Relaxed structures: SnSiTe3

In SnSiTe3, a fraction x of the Sn atoms was replaced by Pb. Every composition used one cell of 10 atoms with 2 of these sites, and the atoms and the lattice relaxed.

SnSiTe3 (P-31m), relaxed in r2SCAN+rVV10 (our DFT code):
{"group": "P-31m", "cell": {"a": 7.105, "c": 7.188}, "sites": [["Si", "2e", 0, 0, 0.1619], ["Sn", "2c", "1/3", "2/3", 0], ["Te", "6k", 0, 0.335, 0.2744]]}

SnSiTe3 (P-31m), relaxed in LDA (VASP):
{"group": "P-31m", "cell": {"a": 7.033, "c": 6.847}, "sites": [["Si", "2e", 0, 0, 0.1695], ["Sn", "2c", "1/3", "2/3", 0], ["Te", "6k", 0, 0.3386, 0.2893]]}

SnSiTe3 (P-31m), relaxed in BEEF-vdW (VASP):
{"group": "P-31m", "cell": {"a": 7.256, "c": 7.414}, "sites": [["Si", "2e", 0, 0, 0.1583], ["Sn", "2c", "1/3", "2/3", 0], ["Te", "6k", 0, 0.3308, 0.2707]]}

SnSiTe3 (P-31m), relaxed in r2SCAN+rVV10+SOC (our DFT code):
{"group": "P-31m", "cell": {"a": 7.109, "c": 7.187}, "sites": [["Si", "2e", 0, 0, 0.162], ["Sn", "2c", "1/3", "2/3", 0], ["Te", "6k", 0, 0.3351, 0.275]]}

SnPbSi2Te6 (P312), relaxed in rVV10 (our DFT code):
{"group": "P312", "cell": {"a": 7.316, "c": 7.159}, "sites": [["Pb", "1c", "1/3", "2/3", 0], ["Si", "2g", 0, 0, 0.1656], ["Sn", "1e", "2/3", "1/3", 0], ["Te", "6l", 0.3361, 0.0129, 0.2843]]}

SnPbSi2Te6 (P312), relaxed in LDA (VASP):
{"group": "P312", "cell": {"a": 7.088, "c": 6.899}, "sites": [["Pb", "1c", "1/3", "2/3", 0], ["Si", "2g", 0, 0, 0.169], ["Sn", "1e", "2/3", "1/3", 0], ["Te", "6l", 0.3416, 0.0133, 0.2895]]}

SnPbSi2Te6 (P312), relaxed in BEEF-vdW (VASP):
{"group": "P312", "cell": {"a": 7.337, "c": 7.748}, "sites": [["Pb", "1c", "1/3", "2/3", 0], ["Si", "2g", 0, 0, 0.1515], ["Sn", "1e", "2/3", "1/3", 0], ["Te", "6l", 0.34, 0.0266, 0.2586]]}

SnPbSi2Te6 (P312), relaxed in r2SCAN+rVV10+SOC (our DFT code):
{"group": "P312", "cell": {"a": 7.178, "c": 7.312}, "sites": [["Pb", "1c", "1/3", "2/3", 0], ["Si", "2g", 0, 0, 0.1597], ["Sn", "1e", "2/3", "1/3", 0], ["Te", "6l", 0.3419, 0.0216, 0.271]]}

PbSiTe3 (P-31m), unstable to distortion according to a learned potential, relaxed in rVV10 (our DFT code):
{"group": "P-31m", "cell": {"a": 7.408, "c": 7.051}, "sites": [["Pb", "2c", "1/3", "2/3", 0], ["Si", "2e", 0, 0, 0.1689], ["Te", "6k", 0, 0.3245, 0.2935]]}

PbSiTe3 (P-31m), unstable to distortion according to a learned potential, relaxed in BEEF-vdW (VASP):
{"group": "P-31m", "cell": {"a": 7.433, "c": 7.292}, "sites": [["Pb", "2c", "1/3", "2/3", 0], ["Si", "2e", 0, 0, 0.1628], ["Te", "6k", 0, 0.321, 0.2824]]}

PbSiTe3 (P-31m), unstable to distortion according to a learned potential, relaxed in r2SCAN+rVV10+SOC (our DFT code):
{"group": "P-31m", "cell": {"a": 7.244, "c": 7.112}, "sites": [["Pb", "2c", "1/3", "2/3", 0], ["Si", "2e", 0, 0, 0.1658], ["Te", "6k", 0, 0.3266, 0.2862]]}

PbSiTe3 (P-31m), unstable to distortion according to a learned potential, relaxed in LDA (CP2K):
{"group": "P-31m", "cell": {"a": 7.148, "c": 6.849}, "sites": [["Pb", "2c", "1/3", "2/3", 0], ["Si", "2e", 0, 0, 0.1698], ["Te", "6k", 0, 0.3309, 0.2936]]}
